Relaxed surfaces of LiCo2O4 (Fd-3m)

Miller indices refer to the conventional cell with roughly a = 8.0 Å. A slab's termination, or an adsorbate's site, needn't be the most stable one. Unless it was free, the lattice is the bulk crystal's, which may come from another functional.

A (100) slab (8 Co, 4 Li and 16 O atoms, net moment 4 μB), relaxed in RPBE with the first 14 atoms held:
28
Lattice="5.7366 0 0 0 5.7366 0 0 0 21.2772" pbc="T T F"
Li 1.434 0 6.079
O 3.109 2.868 6.708
O 5.496 2.868 6.708
O 3.066 0 6.801
O 5.539 0 6.801
Co 4.302 1.494 6.869
Co 4.302 4.242 6.869
Li 1.434 2.868 7.808
O 4.302 1.266 8.704
O 4.302 4.47 8.704
Co 0 0 8.822
Co 2.868 0 8.822
O 1.434 1.266 8.941
O 1.434 4.47 8.941
Li 4.302 2.868 9.837
O 0.167 0 10.728
O 2.701 0 10.728
Co 1.434 1.426 10.855
O 0.185 2.868 10.929
O 2.683 2.868 10.929
Co 1.434 4.311 10.855
Li 4.302 0 12.015
O 1.434 1.65 12.799
Co 2.907 2.868 12.769
Co 5.698 2.868 12.769
O 1.434 4.086 12.799
O 4.302 1.704 12.925
O 4.302 4.033 12.925

A (100) slab with O added as an adsorbate (8 Co, 4 Li and 17 O atoms, net moment 4 μB), relaxed in RPBE with the first 14 atoms held:
29
Lattice="5.7366 0 0 0 5.7366 0 0 0 21.2772" pbc="T T F"
O 4.302 1.702 5.812
O 4.302 4.035 5.812
O 1.434 1.652 5.971
Co 2.906 2.868 5.977
Co 5.699 2.868 5.977
O 1.434 4.085 5.971
Li 4.302 0 6.748
O 0.168 2.868 7.808
O 2.701 2.868 7.808
Co 1.434 1.434 7.927
Co 1.434 4.302 7.927
O 0.168 0 8.045
O 2.701 0 8.045
Li 4.302 2.868 8.941
O 1.433 1.259 9.838
Co 5.734 0.008 9.943
O 1.433 4.47 9.854
O 4.284 4.48 10.032
Co 2.869 5.735 9.954
O 4.299 1.261 10.08
Li 1.627 2.81 10.91
O 5.574 0 11.895
Co 4.298 1.421 11.944
Co 4.354 4.231 11.906
O 3.058 5.674 11.976
O 5.649 2.818 12.073
O 3.173 2.851 12.082
Li 1.38 5.039 12.725
O 5.482 3.488 13.337

A (100) slab with Cl added as an adsorbate (1 Cl, 8 Co, 4 Li and 16 O atoms, net moment 5 μB), relaxed in RPBE with the first 14 atoms held:
29
Lattice="5.7366 0 0 0 5.7366 0 0 0 21.2772" pbc="T T F"
O 4.302 1.702 5.812
O 4.302 4.035 5.812
O 1.434 1.652 5.971
Co 2.906 2.868 5.977
Co 5.699 2.868 5.977
O 1.434 4.085 5.971
Li 4.302 0 6.748
O 0.168 2.868 7.808
O 2.701 2.868 7.808
Co 1.434 1.434 7.927
Co 1.434 4.302 7.927
O 0.168 0 8.045
O 2.701 0 8.045
Li 4.302 2.868 8.941
O 1.434 1.263 9.836
O 1.434 4.481 9.844
Co 2.871 0 9.954
Co 5.734 0 9.954
O 4.302 1.249 9.999
O 4.302 4.472 10.092
Li 1.434 2.854 10.999
Co 4.302 1.509 11.827
O 3.034 0.02 11.897
O 5.571 0.02 11.897
O 3.122 2.856 12.009
O 5.483 2.856 12.009
Co 4.302 4.27 12.045
Li 1.434 5.563 12.936
Cl 4.302 4.511 14.281

A (100) slab (8 Co, 4 Li and 16 O atoms, net moment 3.9 μB), relaxed in RPBE with the first 14 atoms held:
28
Lattice="5.7366 0 0 0 5.7366 0 0 0 21.2772" pbc="T T F"
O 4.302 1.702 5.812
O 4.302 4.035 5.812
O 1.434 1.652 5.971
Co 2.906 2.868 5.977
Co 5.699 2.868 5.977
O 1.434 4.085 5.971
Li 4.302 0 6.748
O 0.168 2.868 7.808
O 2.701 2.868 7.808
Co 1.434 1.434 7.927
Co 1.434 4.302 7.927
O 0.168 0 8.045
O 2.701 0 8.045
Li 4.302 2.868 8.941
O 1.434 1.251 9.831
Co 2.877 0.008 9.946
Co 5.728 0.008 9.946
O 1.434 4.473 9.876
O 4.302 4.506 10.017
O 4.302 1.27 10.053
Li 1.434 2.752 10.974
Co 4.302 1.528 11.907
Co 4.302 4.291 11.855
O 3.057 0.037 11.958
O 5.548 0.037 11.958
O 3.102 2.93 12.043
O 5.503 2.93 12.043
Li 1.434 4.988 12.39
